Relaxed structures from a DFT study of perovskite SrTiO3 with 1 Ba for Sr in 4 formula units; (001) film at -1% biaxial strain

They can include metastable forms, forms that only their symmetry keeps from distorting, and reference structures, such as a clean host or a free molecule. Many lattices were held, and may come from another functional. Learned potentials proposed many of the starting structures, and made any amorphous part.

A crystal, started in the perovskite structure (BaSr3Ti4O12), relaxed in PBEsol while clamped as a (001) film:
{"group": "P4mm", "cell": {"a": 5.485, "c": 7.931}, "sites": [["Ba", "1a", 0, 0, 0.5022], ["O", "2c", 0, 0.5, 0.4917], ["O", "2c", 0, 0.5, 0.9937], ["O", "4d", 0.2511, 0.2511, 0.2388], ["O", "4d", 0.2522, 0.2522, 0.747], ["Sr", "1a", 0, 0, 0.006], ["Sr", "1b", 0.5, 0.5, 0.0057], ["Sr", "1b", 0.5, 0.5, 0.5081], ["Ti", "2c", 0, 0.5, 0.2555], ["Ti", "2c", 0, 0.5, 0.7608]]}

A crystal, started in the perovskite structure (BaSr3Ti4O12), relaxed in r2SCAN+rVV10 while clamped as a (001) film:
{"group": "P4mm", "cell": {"a": 5.494, "c": 7.937}, "sites": [["Ba", "1a", 0, 0, 0.5016], ["O", "2c", 0, 0.5, 0.4919], ["O", "2c", 0, 0.5, 0.9939], ["O", "4d", 0.2513, 0.2513, 0.2394], ["O", "4d", 0.2523, 0.2523, 0.7482], ["Sr", "1a", 0, 0, 0.0045], ["Sr", "1b", 0.5, 0.5, 0.0042], ["Sr", "1b", 0.5, 0.5, 0.506], ["Ti", "2c", 0, 0.5, 0.2547], ["Ti", "2c", 0, 0.5, 0.7604]]}

A crystal, started in the perovskite structure (BaSr3Ti4O12), relaxed in LDA while clamped as a (001) film:
{"group": "P4mm", "cell": {"a": 5.431, "c": 7.836}, "sites": [["Ba", "1a", 0, 0, 0.5013], ["O", "2c", 0, 0.5, 0.4938], ["O", "2c", 0, 0.5, 0.9953], ["O", "4d", 0.2513, 0.2513, 0.2397], ["O", "4d", 0.2522, 0.2522, 0.7481], ["Sr", "1a", 0, 0, 0.0041], ["Sr", "1b", 0.5, 0.5, 0.0039], ["Sr", "1b", 0.5, 0.5, 0.5058], ["Ti", "2c", 0, 0.5, 0.2534], ["Ti", "2c", 0, 0.5, 0.7586]]}

A crystal, started in the perovskite structure (BaSr3Ti4O12), relaxed in LDA while clamped as a (001) film:
{"group": "Cmm2", "cell": {"a": 7.681, "b": 7.681, "c": 7.835}, "sites": [["Ba", "2b", 0, 0.5, 0.5008], ["O", "4c", 0.25, 0.25, 0.4942], ["O", "4c", 0.25, 0.25, 0.9956], ["O", "4d", 0.2358, 0, 0.2425], ["O", "4d", 0.2393, 0.5, 0.751], ["O", "4e", 0, 0.2351, 0.7467], ["O", "4e", 0, 0.2613, 0.2383], ["Sr", "2a", 0, 0, 0.0029], ["Sr", "2a", 0, 0, 0.5041], ["Sr", "2b", 0, 0.5, 0.0029], ["Ti", "4c", 0.25, 0.25, 0.2528], ["Ti", "4c", 0.25, 0.25, 0.7579]]}
